Relaxed structures from a DFT study of these cases:
- an O vacancy with added N near the interface of amorphous SiO2 on amorphous InGaZnO4 (model 2)
- an O vacancy near the interface of amorphous SiO2 on amorphous InGaZnO4 (model 2)

They can include metastable forms and reference structures, such as a clean host or a free molecule. Learned potentials proposed many of the starting structures, and made any amorphous part.

A periodic cell (Ga20In20NO149Si35Zn20, charge -1), relaxed in HSE06:
245
Lattice="11 0 0 0 11 0 0 0 26.7144" pbc="T T T"
O 6.949 1.389 0.135
In 8.342 5.677 0.052
In 0.003 9.041 0.091
O 3.536 9.07 0.13
Zn 9.013 1.139 0.211
O 7.226 3.883 0.523
Zn 10.703 3.506 0.63
O 6.721 6.863 0.73
O 6.829 9.434 0.912
Zn 5.887 0.095 0.98
O 9.753 10.553 0.99
Ga 2.546 10.542 1.117
Zn 2.685 7.583 1.236
O 9.785 7.863 1.359
O 9.485 2.39 1.741
Zn 2.328 2.581 1.746
O 3.985 6.27 1.707
O 4.231 0.026 1.816
O 1.464 9.186 1.809
O 0.972 4.076 2.038
O 9.05 5.326 2.051
O 1.636 0.867 2.163
Zn 10.722 6.535 2.343
In 8.515 9.239 2.283
Zn 10.553 0.758 2.444
In 7.897 3.422 2.6
In 5.746 6.661 2.595
O 1.511 6.845 2.928
O 3.529 3.367 2.955
In 2.868 5.281 3.208
O 6.596 2.024 3.395
O 7.476 7.642 3.447
Ga 4.554 10.276 3.502
O 8.919 10.833 3.535
O 6.76 5.076 3.636
Ga 1.628 8.598 3.641
O 3.524 8.772 3.721
Ga 8.499 5.98 3.804
O 6.356 10.205 3.764
In 0.091 3.639 3.858
Zn 4.795 2.414 4.028
O 0.14 1.656 4.218
Zn 1.9 0.842 4.304
Ga 7.347 0.678 4.45
O 9.147 4.057 4.37
O 4.45 6.282 4.412
O 10.087 6.69 4.394
O 3.857 0.637 4.528
O 0.912 10.02 4.614
O 1.553 4.677 5.074
Zn 6.894 8.687 5.119
Zn 10.066 0.096 5.152
Ga 5.737 5.159 5.328
Ga 3.71 7.735 5.454
O 1.778 7.795 5.535
O 4.553 3.685 5.579
O 8.623 1.357 5.655
O 5.032 9.025 5.947
Ga 2.764 3.656 6.142
In 0.23 6.379 6.132
O 6.633 6.733 6.127
O 8.337 9.561 6.078
O 6.181 0.97 6.248
O 2.31 1.858 6.245
In 9.014 3.262 6.401
O 7.043 4.233 6.394
In 4.335 0.058 6.539
Ga 1.09 9.506 6.469
O 0.002 0.003 6.907
O 3.944 6.709 7.022
O 9.543 5.327 7.064
Zn 7.874 0.411 7.313
Zn 6.165 2.703 7.282
Ga 7.739 5.81 7.316
O 2.699 9.897 7.258
Ga 0.869 1.528 7.406
O 10.86 3.054 7.388
O 10.861 8.347 7.434
Zn 5.548 7.752 7.493
Ga 9.029 8.853 7.592
O 2.804 4.152 7.893
O 8.046 2.302 8.135
O 1.038 6.113 8.174
O 8.201 7.399 8.335
Ga 2.946 5.992 8.364
O 4.389 0.658 8.587
Zn 10.94 4.538 8.658
O 8.361 10.143 8.767
Zn 3.309 2.537 8.879
O 5.388 3.098 8.992
O 7.178 5.267 9.041
O 5.424 8.833 8.993
O 1.63 1.486 9.075
Ga 0.621 7.842 9.238
In 3.528 9.741 9.183
O 2.534 7.773 9.534
Ga 8.593 2.708 9.827
O 4.189 5.828 9.765
Ga 8.663 6.202 9.841
Ga 5.641 4.684 9.903
O 0.453 9.592 10.04
O 9.469 4.401 10.132
Zn 9.764 10.569 10.059
O 9.943 1.509 10.18
O 10.273 7.103 10.226
In 5.28 1.405 10.409
In 6.914 8.939 10.393
Ga 0.671 1.987 10.539
O 3.678 2.667 10.842
O 1.009 3.792 10.878
O 7.343 2.162 11.099
Ga 3.661 7.105 11.12
O 3.43 10.573 11.059
O 7.828 7.12 11.216
O 6.045 10.693 11.295
O 8.643 9.732 11.53
Ga 2.708 3.915 11.684
O 5.94 4.755 11.701
In 1.523 10.097 11.745
O 5.268 7.957 11.767
Zn 10.54 4.661 11.952
O 0.923 1.103 12.112
O 2.939 5.695 12.167
In 9.614 7.952 12.282
O 2.674 8.264 12.292
In 7.572 0.408 12.464
Zn 6.931 3.435 12.678
O 10.764 6.322 12.817
In 6.63 6.435 12.828
In 4.331 9.652 12.771
Zn 1.477 6.978 13.193
O 0.262 9.095 13.281
O 6.195 1.875 13.498
O 2.634 3.464 13.462
O 8.19 4.705 13.481
O 10.399 3.425 13.643
O 2.415 10.491 13.799
O 8.935 0.649 13.877
In 1.03 2.107 13.898
O 8.166 7.63 13.858
O 5.584 10.516 14.141
In 3.616 5.117 14.219
N 5.362 6.163 14.415
Si 1.111 9.845 14.479
Si 9.217 4.07 14.577
Si 5.614 1.015 14.75
O 0.156 0.058 15.013
O 2.192 6.485 15.053
O 4.173 1.565 15.245
Si 9.52 10.959 15.176
O 8.314 3.026 15.436
Si 8.147 8.11 15.4
O 8.993 9.475 15.44
Si 5.314 7.222 15.707
O 4.031 8.253 15.651
O 1.427 8.883 15.723
O 1.66 2.43 15.758
O 9.886 4.986 15.762
O 6.601 8.183 15.876
O 6.609 1.138 16.037
Si 2.532 7.747 16.022
Si 3.184 2.435 16.163
O 3.85 3.994 16.21
O 9.197 0.797 16.511
Si 7.987 1.854 16.489
O 8.849 7.188 16.51
O 5.04 6.284 17.033
Si 9.422 5.811 17.077
Si 4.655 4.779 17.428
O 2.493 7.489 17.61
O 3.197 1.923 17.687
O 5.949 3.933 17.803
O 8.305 5.031 17.946
O 7.949 2.405 18.007
O 10.583 6.174 18.149
O 0.776 0.776 18.424
Si 7.399 3.829 18.5
O 3.689 4.784 18.705
Si 2.053 1.757 18.796
Si 2.572 7.9 19.162
O 1.433 3.168 19.279
O 9.889 9.774 19.259
O 2.985 9.44 19.42
Si 10.881 0.044 19.567
Si 10.87 6.539 19.702
O 1.143 7.518 19.793
O 2.913 1.057 19.983
O 3.653 7.044 19.985
O 7.313 3.861 20.109
Si 3.807 5.46 20.168
O 9.95 1.125 20.357
O 9.706 7.421 20.429
O 0.129 5.134 20.49
Si 2.577 10.572 20.508
Si 9.315 8.983 20.595
O 0.98 10.492 20.635
Si 1.274 3.993 20.659
O 5.242 5.281 20.818
O 2.649 4.762 21.048
O 7.727 9.045 20.964
Si 6.489 4.448 21.368
Si 9.423 0.58 21.794
O 0.997 2.878 21.797
O 9.842 9.969 21.833
O 7.804 0.528 21.908
O 3.229 10.413 21.949
O 7.39 5.451 22.222
Si 7.283 10.001 22.226
O 5.885 3.243 22.255
O 5.694 9.871 22.321
O 10.061 1.51 22.942
Si 4.424 10.588 22.994
Si 0.476 2.269 23.186
O 4.855 1.099 23.338
O 9.642 4.978 23.406
O 8.832 7.383 23.372
Si 8.278 5.859 23.5
Si 5.303 2.615 23.6
O 7.879 9.711 23.715
O 1.394 1.222 24.032
O 3.957 3.355 24.175
O 0.484 3.479 24.238
O 0.952 6.002 24.296
Si 8.893 8.637 24.393
O 3.929 9.904 24.358
Si 10.79 4.892 24.509
O 6.448 2.771 24.746
O 3.231 7.356 24.798
O 7.542 5.599 24.882
O 10.323 9.137 24.866
Si 2.075 6.383 25.395
Si 4.02 8.66 25.37
O 5.598 8.309 25.469
Si 1.212 1.282 25.658
Si 3.467 3.524 25.703
O 8.177 8.138 25.789
O 2.789 4.972 25.902
O 10.222 4.905 26.046
O 10.79 1.835 26.187
O 2.372 2.388 26.247
O 1.552 10.832 26.27
Si 6.349 2.848 26.365
O 1.329 7.153 26.596
Si 6.762 8.213 26.551
O 4.754 3.155 26.655

A periodic cell (Ga20In20NO149Si35Zn20, charge +1), relaxed in HSE06:
245
Lattice="11 0 0 0 11 0 0 0 26.7144" pbc="T T T"
In 8.35 5.697 0.042
O 6.948 1.42 0.113
In 0.006 9.046 0.059
O 3.541 9.093 0.111
Zn 9.011 1.15 0.186
O 7.221 3.912 0.53
Zn 10.708 3.514 0.605
O 6.744 6.888 0.733
Zn 5.866 0.108 0.899
O 6.815 9.45 0.915
O 9.752 10.557 0.97
Ga 2.548 10.552 1.084
Zn 2.7 7.602 1.218
O 9.799 7.859 1.34
O 9.499 2.399 1.746
Zn 2.336 2.598 1.715
O 3.986 6.292 1.721
O 4.233 0.042 1.794
O 1.49 9.193 1.812
O 0.972 4.096 2.028
O 1.631 0.878 2.142
O 9.052 5.336 2.06
In 8.524 9.228 2.248
Zn 10.739 6.527 2.314
Zn 10.56 0.757 2.404
In 7.896 3.439 2.578
In 5.756 6.674 2.586
O 3.495 3.36 2.99
O 1.506 6.846 2.958
In 2.868 5.287 3.201
O 6.598 2.031 3.376
O 7.473 7.655 3.458
Ga 4.548 10.297 3.473
O 8.932 10.818 3.517
O 6.758 5.087 3.648
Ga 1.647 8.602 3.634
In 0.077 3.622 3.822
Ga 8.498 5.996 3.795
O 3.539 8.789 3.772
O 6.332 10.199 3.815
Zn 4.8 2.414 4.024
Zn 1.903 0.816 4.222
O 0.157 1.648 4.233
Ga 7.378 0.665 4.36
O 9.149 4.057 4.382
O 4.441 6.288 4.434
O 10.076 6.699 4.412
O 3.838 0.644 4.511
O 0.919 10.012 4.62
Zn 10.084 0.125 5.135
O 1.532 4.645 5.104
Zn 6.844 8.683 5.133
Ga 5.727 5.163 5.323
Ga 3.714 7.733 5.485
O 8.583 1.342 5.626
O 4.555 3.677 5.596
O 1.784 7.793 5.569
Ga 2.765 3.618 6.14
In 0.254 6.332 6.083
O 5.012 9.016 6.072
O 8.278 9.582 6.092
O 6.608 6.749 6.16
O 6.101 1 6.301
O 2.367 1.808 6.327
In 8.979 3.246 6.377
O 7.026 4.242 6.413
In 4.257 0.09 6.541
Ga 1.093 9.492 6.464
O 10.984 10.979 6.918
O 9.508 5.335 7.117
O 3.927 6.677 7.062
Zn 7.794 0.405 7.242
Zn 6.114 2.721 7.283
Ga 7.704 5.811 7.322
O 2.671 9.888 7.324
Ga 0.867 1.502 7.413
O 10.828 3.013 7.377
O 10.841 8.332 7.436
Ga 9.036 8.848 7.539
Zn 5.508 7.726 7.568
O 2.802 4.096 7.908
O 8.022 2.288 8.127
O 1.003 6.069 8.154
Ga 2.908 5.915 8.344
O 8.15 7.463 8.384
Zn 10.835 4.532 8.583
O 4.424 0.545 8.66
O 8.369 10.156 8.748
Zn 3.315 2.49 8.906
O 5.373 3.063 9.037
O 1.628 1.446 9.096
O 7.113 5.305 9.058
Ga 0.564 7.797 9.188
In 3.543 9.668 9.216
O 5.338 8.536 9.27
O 2.456 7.7 9.533
Ga 8.567 2.662 9.813
Ga 8.618 6.185 9.84
Ga 5.613 4.653 9.935
O 4.092 5.738 9.856
Zn 9.824 10.598 10
In 7.137 9.012 10.144
O 0.444 9.539 10.052
O 9.944 1.508 10.182
O 9.415 4.378 10.159
O 10.236 7.066 10.222
In 5.288 1.298 10.437
Ga 0.668 1.963 10.544
O 3.691 2.575 10.888
O 1.013 3.737 10.938
O 7.332 2.04 11.093
Ga 3.335 6.944 11.086
O 3.461 10.469 11.135
O 7.769 7.164 11.202
O 6.068 10.508 11.28
O 8.734 9.738 11.495
Ga 2.704 3.796 11.732
O 5.999 4.713 11.739
In 1.507 10.087 11.734
Zn 10.564 4.644 11.922
O 0.922 1.073 12.131
O 2.772 5.604 12.226
In 9.636 7.971 12.217
O 2.621 8.206 12.249
In 7.524 0.265 12.498
Zn 6.938 3.29 12.628
O 10.691 6.299 12.816
In 6.951 6.214 12.871
O 5.075 7.526 12.856
In 4.231 9.598 12.929
Zn 1.351 7.03 13.288
O 0.286 9.032 13.313
O 6.168 1.808 13.492
O 2.691 3.396 13.52
O 8.124 4.583 13.594
O 10.393 3.408 13.656
O 2.403 10.436 13.831
In 1.014 2.085 13.921
O 8.248 7.552 13.885
O 8.832 0.541 13.95
N 5.167 6.607 14.026
In 3.518 5.155 14.222
O 5.607 10.474 14.152
Si 1.078 9.839 14.51
Si 9.25 4.011 14.653
Si 5.608 0.974 14.766
O 0.129 0.077 14.982
O 2.2 6.564 15.087
O 4.151 1.486 15.242
Si 9.502 10.893 15.225
Si 8.188 8.064 15.419
O 8.408 2.952 15.534
O 9.139 9.352 15.479
Si 5.281 7.459 15.556
O 3.982 8.423 15.607
O 1.667 2.437 15.768
O 9.915 5.005 15.764
O 6.611 8.31 15.758
O 1.365 8.916 15.792
O 6.591 1.123 16.047
Si 3.204 2.428 16.133
O 3.944 3.981 16.089
Si 2.518 7.83 16.068
O 9.153 0.678 16.579
Si 7.979 1.778 16.552
O 5.124 6.213 16.578
O 8.655 7.062 16.569
Si 9.451 5.78 17.121
Si 4.738 4.813 17.3
O 2.629 7.561 17.63
O 3.246 2.021 17.68
O 6.049 4.055 17.759
O 8.483 4.887 18.037
O 7.874 2.312 18.061
O 10.626 6.284 18.109
O 0.821 0.823 18.389
Si 7.444 3.779 18.548
O 3.759 4.987 18.539
Si 2.081 1.818 18.777
O 1.446 3.23 19.231
Si 2.638 7.987 19.194
O 9.934 9.822 19.226
O 3.046 9.525 19.423
Si 10.917 0.097 19.539
Si 10.917 6.617 19.683
O 1.193 7.595 19.76
O 2.947 1.138 19.966
O 3.719 7.121 19.998
O 7.332 3.799 20.144
Si 3.875 5.528 20.076
O 9.979 1.182 20.312
O 9.749 7.484 20.407
O 0.189 5.208 20.451
Si 2.614 10.658 20.509
Si 1.319 4.052 20.619
Si 9.348 9.046 20.572
O 1.019 10.56 20.61
O 5.319 5.297 20.674
O 2.728 4.794 20.926
O 7.759 9.105 20.931
Si 6.495 4.459 21.362
Si 9.45 0.643 21.756
O 1.056 2.961 21.782
O 9.877 10.035 21.799
O 7.832 0.585 21.876
O 3.252 10.499 21.951
O 7.381 5.468 22.217
Si 7.308 10.058 22.197
O 5.818 3.302 22.25
O 5.718 9.927 22.289
O 10.097 1.581 22.891
Si 4.456 10.629 22.993
Si 0.511 2.327 23.158
O 4.889 1.129 23.376
O 9.636 5.012 23.401
O 8.812 7.417 23.352
Si 8.27 5.892 23.493
Si 5.288 2.66 23.609
O 7.902 9.763 23.686
O 1.41 1.267 24.014
O 3.931 3.378 24.181
O 0.496 3.519 24.23
O 0.943 6.04 24.294
O 3.953 9.915 24.338
Si 8.893 8.672 24.371
Si 10.786 4.925 24.501
O 6.442 2.846 24.742
O 3.228 7.373 24.791
O 10.333 9.151 24.839
O 7.54 5.64 24.88
Si 2.07 6.406 25.39
Si 4.026 8.674 25.35
O 5.599 8.311 25.464
Si 1.207 1.304 25.637
Si 3.454 3.55 25.709
O 8.18 8.192 25.778
O 2.775 4.997 25.914
O 10.224 4.926 26.044
O 10.781 1.849 26.17
O 1.545 10.851 26.25
O 2.36 2.41 26.257
Si 6.342 2.885 26.359
Si 6.767 8.233 26.541
O 1.331 7.177 26.6
O 4.745 3.178 26.661

A periodic cell (Ga20In20NO149Si35Zn20, charge +2, net moment 1 μB), relaxed in HSE06:
245
Lattice="11 0 0 0 11 0 0 0 26.7144" pbc="T T T"
In 8.332 5.68 0.027
O 6.938 1.413 0.127
In 0.064 9.005 0.062
O 3.533 9.105 0.106
Zn 8.972 1.178 0.214
O 7.204 3.899 0.541
Zn 10.659 3.514 0.6
O 6.747 6.882 0.742
Zn 5.863 0.089 0.891
O 6.792 9.423 0.928
O 9.719 10.566 1.041
Ga 2.565 10.568 1.086
Zn 2.721 7.612 1.219
O 9.83 7.814 1.291
Zn 2.278 2.663 1.656
O 3.986 6.286 1.726
O 4.248 0.035 1.813
O 9.482 2.381 1.763
O 1.491 9.219 1.814
O 0.9 4.147 2.014
O 1.662 0.913 2.14
O 9.03 5.33 2.056
In 8.494 9.087 2.215
Zn 10.768 6.457 2.263
Zn 10.658 0.798 2.392
In 7.889 3.433 2.591
In 5.755 6.655 2.587
O 1.509 6.875 2.944
O 3.387 3.393 2.99
In 2.864 5.338 3.24
O 6.519 2.11 3.427
O 9.191 10.667 3.352
O 7.464 7.653 3.47
Ga 4.583 10.298 3.487
Ga 1.658 8.621 3.637
O 6.764 5.092 3.657
In 0.098 3.643 3.842
Ga 8.513 5.977 3.802
O 3.564 8.798 3.766
O 6.396 10.275 3.841
Zn 4.703 2.487 3.982
Zn 1.933 0.847 4.242
O 0.173 1.663 4.233
O 9.151 4.042 4.375
O 4.453 6.304 4.441
O 10.093 6.677 4.397
O 3.881 0.657 4.526
Ga 7.049 0.831 4.63
O 0.968 10.043 4.634
Zn 10.1 0.1 5.111
O 1.539 4.668 5.119
Zn 6.876 8.701 5.145
Ga 5.735 5.171 5.33
O 8.588 1.307 5.537
Ga 3.729 7.753 5.494
O 4.547 3.699 5.593
O 1.8 7.805 5.553
O 8.367 9.593 6.038
In 0.263 6.352 6.094
O 5.039 9.045 6.057
Ga 2.766 3.643 6.168
O 6.624 6.75 6.154
O 6.122 1.006 6.326
O 2.383 1.817 6.323
In 9.007 3.245 6.357
O 7.043 4.233 6.4
Ga 1.108 9.499 6.474
In 4.223 0.108 6.571
O 10.984 10.992 6.905
O 9.526 5.328 7.097
O 3.936 6.696 7.067
Zn 7.91 0.417 7.279
Zn 6.146 2.759 7.327
O 10.851 3.02 7.349
Ga 7.727 5.813 7.316
O 2.68 9.873 7.346
Ga 0.878 1.503 7.415
O 10.869 8.327 7.424
Ga 9.067 8.835 7.519
Zn 5.529 7.729 7.561
O 2.82 4.12 7.929
O 8.054 2.279 8.097
O 1.018 6.078 8.16
Ga 2.93 5.949 8.378
O 8.17 7.458 8.358
Zn 10.86 4.532 8.586
O 4.433 0.552 8.656
O 8.405 10.139 8.723
Zn 3.321 2.51 8.924
O 7.135 5.296 9.044
O 1.647 1.451 9.087
O 5.388 3.07 9.051
Ga 0.59 7.793 9.203
O 5.366 8.551 9.245
In 3.566 9.663 9.248
O 2.484 7.685 9.562
Ga 8.588 2.663 9.807
Ga 8.633 6.184 9.839
Ga 5.636 4.667 9.946
O 4.124 5.754 9.879
O 0.477 9.545 10.025
Zn 9.844 10.584 10.009
O 9.966 1.498 10.124
O 9.435 4.375 10.136
In 7.154 9.013 10.138
O 10.239 7.082 10.216
In 5.303 1.313 10.451
Ga 0.678 1.95 10.54
O 3.694 2.567 10.889
O 1.016 3.727 10.926
O 7.362 2.054 11.083
Ga 3.374 6.937 11.149
O 7.766 7.156 11.192
O 3.475 10.431 11.174
O 6.107 10.536 11.215
O 8.745 9.731 11.48
Ga 2.699 3.779 11.741
O 6.027 4.7 11.738
In 1.5 10.072 11.741
Zn 10.57 4.615 11.936
O 0.908 1.058 12.124
O 2.768 5.581 12.241
In 9.63 7.963 12.225
O 2.574 8.187 12.283
In 7.514 0.248 12.5
Zn 6.971 3.279 12.635
O 10.672 6.279 12.812
O 5.024 7.497 12.807
In 6.959 6.2 12.872
In 4.165 9.562 13.013
Zn 1.331 6.986 13.304
O 0.247 9.038 13.304
O 6.148 1.805 13.464
O 2.679 3.365 13.521
O 8.137 4.576 13.597
O 10.397 3.387 13.655
In 1.009 2.051 13.932
O 8.233 7.555 13.876
O 2.359 10.441 13.851
O 8.806 0.52 13.961
N 5.15 6.586 13.983
O 5.61 10.472 14.12
In 3.506 5.118 14.241
Si 1.032 9.824 14.516
Si 5.598 0.973 14.746
Si 9.261 4.001 14.659
O 0.097 0.063 15.002
O 2.186 6.526 15.097
O 4.135 1.46 15.229
Si 9.47 10.878 15.243
Si 8.164 8.049 15.418
O 8.418 2.946 15.542
Si 5.255 7.445 15.515
O 3.951 8.414 15.527
O 9.115 9.333 15.497
O 6.58 8.297 15.732
O 1.664 2.419 15.775
O 9.931 5.003 15.757
O 1.329 8.876 15.776
O 6.576 1.135 16.026
Si 3.201 2.401 16.138
O 3.949 3.953 16.091
Si 2.502 7.812 16.052
O 5.076 6.206 16.535
O 9.12 0.663 16.594
Si 7.96 1.778 16.557
O 8.61 7.024 16.555
Si 9.454 5.773 17.114
Si 4.731 4.811 17.294
O 2.664 7.585 17.613
O 3.25 1.999 17.686
O 6.066 4.102 17.753
O 8.523 4.857 18.042
O 7.835 2.306 18.065
O 10.622 6.314 18.09
O 0.821 0.818 18.391
O 3.756 4.986 18.535
Si 7.448 3.786 18.551
Si 2.08 1.812 18.783
O 1.447 3.226 19.23
Si 2.648 7.998 19.183
O 9.925 9.823 19.228
O 3.052 9.534 19.424
Si 10.913 0.094 19.539
Si 10.92 6.627 19.666
O 1.197 7.603 19.733
O 2.937 1.141 19.983
O 3.72 7.124 19.99
O 7.336 3.818 20.147
Si 3.872 5.532 20.072
O 9.977 1.183 20.311
O 0.19 5.216 20.43
O 9.757 7.486 20.411
Si 2.607 10.657 20.514
Si 1.315 4.058 20.611
Si 9.347 9.045 20.574
O 1.012 10.553 20.611
O 5.313 5.303 20.677
O 2.725 4.797 20.923
O 7.757 9.093 20.938
Si 6.502 4.486 21.362
Si 9.439 0.645 21.751
O 1.044 2.98 21.788
O 9.868 10.037 21.805
O 7.822 0.583 21.871
O 3.238 10.493 21.961
O 7.383 5.514 22.206
Si 7.301 10.055 22.191
O 5.843 3.329 22.266
O 5.711 9.92 22.287
O 10.08 1.586 22.888
Si 4.455 10.634 22.983
Si 0.494 2.33 23.152
O 4.894 1.136 23.353
O 9.622 5.007 23.402
O 8.858 7.428 23.388
Si 8.273 5.912 23.489
Si 5.294 2.664 23.601
O 7.887 9.764 23.689
O 1.384 1.262 24.017
O 3.929 3.37 24.177
O 0.475 3.507 24.247
O 0.929 6.037 24.303
O 3.962 9.938 24.347
Si 8.886 8.698 24.388
Si 10.773 4.918 24.498
O 6.434 2.838 24.754
O 3.205 7.389 24.78
O 7.524 5.66 24.87
O 10.302 9.228 24.897
Si 4.013 8.683 25.339
Si 2.07 6.401 25.382
O 5.577 8.289 25.465
Si 1.179 1.3 25.634
Si 3.446 3.545 25.698
O 8.164 8.208 25.788
O 2.782 4.999 25.908
O 10.206 4.925 26.043
O 10.752 1.824 26.196
O 2.329 2.421 26.252
O 1.525 10.853 26.269
Si 6.323 2.876 26.365
Si 6.746 8.217 26.533
O 1.344 7.168 26.608
O 4.723 3.16 26.667
